Relaxed structures from a DFT study of MoO2Cl2 adsorbed on bare Ir(111)

They can include metastable forms and reference structures, such as a clean host or a free molecule. Learned potentials proposed many of the starting structures, and made any amorphous part.

A slab (Cl2Ir64MoO2), relaxed in r2SCAN+rVV10 with the first 32 atoms held:
69
Lattice="10.8437 0 0 -5.4218 9.3909 0 0 0 28" pbc="T T F"
Ir 0 1.565 5
Ir 2.711 1.565 5
Ir 5.422 1.565 5
Ir 8.133 1.565 5
Ir -1.355 3.913 5
Ir 1.355 3.913 5
Ir 4.066 3.913 5
Ir 6.777 3.913 5
Ir -2.711 6.261 5
Ir 0 6.261 5
Ir 2.711 6.261 5
Ir 5.422 6.261 5
Ir -4.066 8.608 5
Ir -1.355 8.608 5
Ir 1.355 8.608 5
Ir 4.066 8.608 5
Ir 1.355 0.783 7.213
Ir 4.066 0.783 7.213
Ir 6.777 0.783 7.213
Ir 9.488 0.783 7.213
Ir 0 3.13 7.213
Ir 2.711 3.13 7.213
Ir 5.422 3.13 7.213
Ir 8.133 3.13 7.213
Ir -1.355 5.478 7.213
Ir 1.355 5.478 7.213
Ir 4.066 5.478 7.213
Ir 6.777 5.478 7.213
Ir -2.711 7.826 7.213
Ir 0 7.826 7.213
Ir 2.711 7.826 7.213
Ir 5.422 7.826 7.213
Ir 2.721 0.02 9.407
Ir -1.353 2.345 9.376
Ir 4.069 2.349 9.389
Ir 6.782 2.344 9.382
Ir 1.364 2.352 9.381
Ir -2.704 4.693 9.379
Ir 0.028 4.691 9.437
Ir 2.713 4.705 9.39
Ir 5.403 4.681 9.414
Ir -4.064 7.038 9.382
Ir -1.328 7.029 9.414
Ir 1.363 7.042 9.415
Ir 4.062 7.04 9.38
Ir 0.022 9.375 9.418
Ir 2.707 9.381 9.405
Ir 5.42 9.382 9.379
Ir 5.448 1.577 11.549
Ir -0.033 1.546 11.552
Ir 2.708 1.512 11.583
Ir 8.141 1.593 11.554
Ir -1.384 3.895 11.554
Ir 1.324 3.893 11.577
Ir 4.111 3.937 11.587
Ir 6.789 3.915 11.561
Ir -0.073 6.236 11.648
Ir -2.738 6.256 11.554
Ir 2.766 6.263 11.641
Ir 5.43 6.267 11.561
Ir -4.069 8.601 11.556
Ir -1.388 8.612 11.556
Ir 4.109 8.613 11.553
Ir 1.353 8.682 11.644
Cl 2.702 3.068 13.485
Mo 1.633 6.907 13.731
O 1.426 8.665 13.748
O 0.013 6.196 13.757
Cl 2.946 6.195 15.425

A slab (Cl2Ir64MoO2), relaxed in rev-vdW-DF2 with the first 32 atoms held:
69
Lattice="10.9141 0 0 -5.4571 9.4519 0 0 0 28.182" pbc="T T F"
Ir 0 1.575 5.033
Ir 2.729 1.575 5.033
Ir 5.457 1.575 5.033
Ir 8.186 1.575 5.033
Ir -1.364 3.938 5.033
Ir 1.364 3.938 5.033
Ir 4.092 3.938 5.033
Ir 6.821 3.938 5.033
Ir -2.729 6.302 5.033
Ir 0 6.302 5.033
Ir 2.729 6.302 5.033
Ir 5.457 6.302 5.033
Ir -4.092 8.664 5.033
Ir -1.364 8.664 5.033
Ir 1.364 8.664 5.033
Ir 4.092 8.664 5.033
Ir 1.364 0.788 7.26
Ir 4.092 0.788 7.26
Ir 6.821 0.788 7.26
Ir 9.55 0.788 7.26
Ir 0 3.15 7.26
Ir 2.729 3.15 7.26
Ir 5.457 3.15 7.26
Ir 8.186 3.15 7.26
Ir -1.364 5.514 7.26
Ir 1.364 5.514 7.26
Ir 4.092 5.514 7.26
Ir 6.821 5.514 7.26
Ir -2.729 7.877 7.26
Ir 0 7.877 7.26
Ir 2.729 7.877 7.26
Ir 5.457 7.877 7.26
Ir 1.37 2.355 9.44
Ir -2.724 4.721 9.442
Ir 0.004 4.73 9.441
Ir 2.732 4.728 9.445
Ir 5.466 4.717 9.443
Ir -4.086 7.086 9.445
Ir 1.366 7.093 9.438
Ir 4.095 7.09 9.443
Ir 5.456 9.447 9.45
Ir 5.461 0 9.502
Ir 8.182 0 9.462
Ir 6.827 2.342 9.504
Ir 9.537 2.346 9.469
Ir 4.106 2.353 9.457
Ir -1.358 7.103 9.47
Ir -2.702 9.44 9.478
Ir 0.021 1.58 11.629
Ir 2.689 1.593 11.624
Ir 1.361 3.934 11.631
Ir -1.356 3.953 11.628
Ir 4.081 3.974 11.62
Ir 6.829 3.981 11.63
Ir -2.743 6.288 11.629
Ir 0.016 6.259 11.623
Ir 2.733 6.292 11.634
Ir 5.462 6.3 11.633
Ir 4.118 8.636 11.629
Ir -4.104 8.656 11.634
Ir 5.429 1.643 11.72
Ir 8.218 1.578 11.704
Ir 1.416 8.612 11.704
Ir -1.402 8.65 11.717
O -1.158 8.493 13.76
Mo 0.531 9.124 13.961
Cl 8.212 1.243 14.071
Cl 5.102 1.915 14.138
O 1.26 8.212 15.184

A slab (Cl2Ir64MoO2), relaxed in vdW-DF2 with the first 32 atoms held:
69
Lattice="11.2731 0 0 -5.6365 9.7628 0 0 0 29.1088" pbc="T T F"
Ir 0 1.627 5.198
Ir 2.818 1.627 5.198
Ir 5.637 1.627 5.198
Ir 8.455 1.627 5.198
Ir -1.409 4.068 5.198
Ir 1.409 4.068 5.198
Ir 4.227 4.068 5.198
Ir 7.045 4.068 5.198
Ir -2.818 6.509 5.198
Ir 0 6.509 5.198
Ir 2.818 6.509 5.198
Ir 5.637 6.509 5.198
Ir -4.227 8.949 5.198
Ir -1.409 8.949 5.198
Ir 1.409 8.949 5.198
Ir 4.227 8.949 5.198
Ir 1.409 0.814 7.499
Ir 4.227 0.814 7.499
Ir 7.045 0.814 7.499
Ir 9.864 0.814 7.499
Ir 0 3.254 7.499
Ir 2.818 3.254 7.499
Ir 5.637 3.254 7.499
Ir 8.455 3.254 7.499
Ir -1.409 5.695 7.499
Ir 1.409 5.695 7.499
Ir 4.227 5.695 7.499
Ir 7.045 5.695 7.499
Ir -2.818 8.136 7.499
Ir 0 8.136 7.499
Ir 2.818 8.136 7.499
Ir 5.637 8.136 7.499
Ir 1.412 2.433 9.741
Ir -2.815 4.878 9.744
Ir 0.003 4.89 9.742
Ir 2.82 4.889 9.749
Ir 5.644 4.873 9.745
Ir -4.222 7.322 9.748
Ir 1.41 7.337 9.746
Ir 4.227 7.328 9.746
Ir 5.641 0.001 9.816
Ir 8.444 0.001 9.773
Ir 4.242 2.432 9.764
Ir 7.051 2.413 9.822
Ir 9.844 2.421 9.778
Ir -1.403 7.342 9.777
Ir -2.788 9.752 9.788
Ir 5.631 9.759 9.755
Ir 0.029 1.638 12.002
Ir 2.774 1.651 12.002
Ir -1.397 4.09 12.004
Ir 1.407 4.064 12.009
Ir 4.211 4.113 11.996
Ir 7.056 4.12 12.007
Ir -2.836 6.493 12.006
Ir 0.021 6.459 11.996
Ir 2.822 6.502 12.015
Ir 5.641 6.508 12.012
Ir -4.243 8.942 12.012
Ir 4.255 8.913 12.007
Ir 8.498 1.634 12.094
Ir 5.6 1.722 12.1
Ir -1.456 8.931 12.102
Ir 1.462 8.893 12.145
O -1.127 8.754 14.198
Mo 0.563 9.418 14.447
Cl 8.54 1.31 14.538
Cl 5.324 1.941 14.686
O 1.309 8.505 15.688

A slab (Cl2Ir64MoO2), relaxed in rev-vdW-DF2 with the first 32 atoms held:
69
Lattice="10.9141 0 0 -5.4571 9.4519 0 0 0 28.182" pbc="T T F"
Ir 0 1.575 5.033
Ir 2.729 1.575 5.033
Ir 5.457 1.575 5.033
Ir 8.186 1.575 5.033
Ir -1.364 3.938 5.033
Ir 1.364 3.938 5.033
Ir 4.092 3.938 5.033
Ir 6.821 3.938 5.033
Ir -2.729 6.302 5.033
Ir 0 6.302 5.033
Ir 2.729 6.302 5.033
Ir 5.457 6.302 5.033
Ir -4.092 8.664 5.033
Ir -1.364 8.664 5.033
Ir 1.364 8.664 5.033
Ir 4.092 8.664 5.033
Ir 1.364 0.788 7.26
Ir 4.092 0.788 7.26
Ir 6.821 0.788 7.26
Ir 9.55 0.788 7.26
Ir 0 3.15 7.26
Ir 2.729 3.15 7.26
Ir 5.457 3.15 7.26
Ir 8.186 3.15 7.26
Ir -1.364 5.514 7.26
Ir 1.364 5.514 7.26
Ir 4.092 5.514 7.26
Ir 6.821 5.514 7.26
Ir -2.729 7.877 7.26
Ir 0 7.877 7.26
Ir 2.729 7.877 7.26
Ir 5.457 7.877 7.26
Ir -1.363 2.361 9.437
Ir 1.372 2.368 9.444
Ir 6.825 2.361 9.442
Ir -2.723 4.724 9.44
Ir -4.091 7.085 9.442
Ir 4.088 7.087 9.441
Ir 5.455 9.444 9.44
Ir 2.738 0.02 9.466
Ir 4.094 2.364 9.451
Ir 0.026 4.724 9.497
Ir 2.729 4.735 9.452
Ir 5.439 4.713 9.473
Ir -1.337 7.074 9.475
Ir 1.371 7.088 9.476
Ir 0.022 9.437 9.479
Ir 2.723 9.443 9.468
Ir -0.033 1.557 11.627
Ir 5.481 1.589 11.623
Ir 8.193 1.605 11.629
Ir -1.395 3.921 11.629
Ir 6.832 3.941 11.636
Ir -2.759 6.297 11.629
Ir 5.464 6.309 11.636
Ir -4.097 8.657 11.631
Ir -1.398 8.667 11.631
Ir 4.134 8.669 11.63
Ir 2.725 1.52 11.655
Ir 1.33 3.921 11.651
Ir 4.138 3.964 11.659
Ir -0.076 6.276 11.724
Ir 2.785 6.302 11.71
Ir 1.361 8.741 11.721
Cl 2.719 3.082 13.569
O 0.003 6.241 13.846
Mo 1.631 6.961 13.815
O 1.423 8.73 13.836
Cl 2.958 6.243 15.504

A slab (Cl2Ir64MoO2), relaxed in vdW-DF2 with the first 32 atoms held:
69
Lattice="11.2731 0 0 -5.6365 9.7628 0 0 0 29.1088" pbc="T T F"
Ir 0 1.627 5.198
Ir 2.818 1.627 5.198
Ir 5.637 1.627 5.198
Ir 8.455 1.627 5.198
Ir -1.409 4.068 5.198
Ir 1.409 4.068 5.198
Ir 4.227 4.068 5.198
Ir 7.045 4.068 5.198
Ir -2.818 6.509 5.198
Ir 0 6.509 5.198
Ir 2.818 6.509 5.198
Ir 5.637 6.509 5.198
Ir -4.227 8.949 5.198
Ir -1.409 8.949 5.198
Ir 1.409 8.949 5.198
Ir 4.227 8.949 5.198
Ir 1.409 0.814 7.499
Ir 4.227 0.814 7.499
Ir 7.045 0.814 7.499
Ir 9.864 0.814 7.499
Ir 0 3.254 7.499
Ir 2.818 3.254 7.499
Ir 5.637 3.254 7.499
Ir 8.455 3.254 7.499
Ir -1.409 5.695 7.499
Ir 1.409 5.695 7.499
Ir 4.227 5.695 7.499
Ir 7.045 5.695 7.499
Ir -2.818 8.136 7.499
Ir 0 8.136 7.499
Ir 2.818 8.136 7.499
Ir 5.637 8.136 7.499
Ir -1.407 2.44 9.738
Ir 1.418 2.449 9.75
Ir 7.049 2.44 9.744
Ir -2.807 4.883 9.739
Ir 5.627 4.877 9.748
Ir -4.221 7.321 9.745
Ir 4.218 7.316 9.746
Ir 5.634 9.752 9.739
Ir 2.833 0.032 9.782
Ir 4.225 2.444 9.767
Ir 0.036 4.881 9.819
Ir 2.815 4.896 9.768
Ir -1.374 7.308 9.791
Ir 1.418 7.322 9.792
Ir 0.027 9.748 9.793
Ir 2.81 9.749 9.776
Ir -0.054 1.596 11.989
Ir 5.652 1.656 12.008
Ir 8.457 1.665 12.005
Ir -1.448 4.044 12.005
Ir 1.386 4.026 12.039
Ir 4.3 4.11 11.999
Ir 7.053 4.075 12.013
Ir -2.849 6.503 12.006
Ir 5.649 6.518 12.019
Ir -4.23 8.937 12.006
Ir 4.275 8.95 12
Ir -1.443 8.96 12.013
Ir 2.807 1.58 12.063
Ir -0.087 6.48 12.1
Ir 1.404 9.041 12.096
Ir 2.898 6.491 12.17
Cl 2.301 2.906 14.177
O 0.107 6.412 14.28
Mo 1.763 7.126 14.31
O 1.578 8.916 14.287
Cl 3.048 6.377 16.064
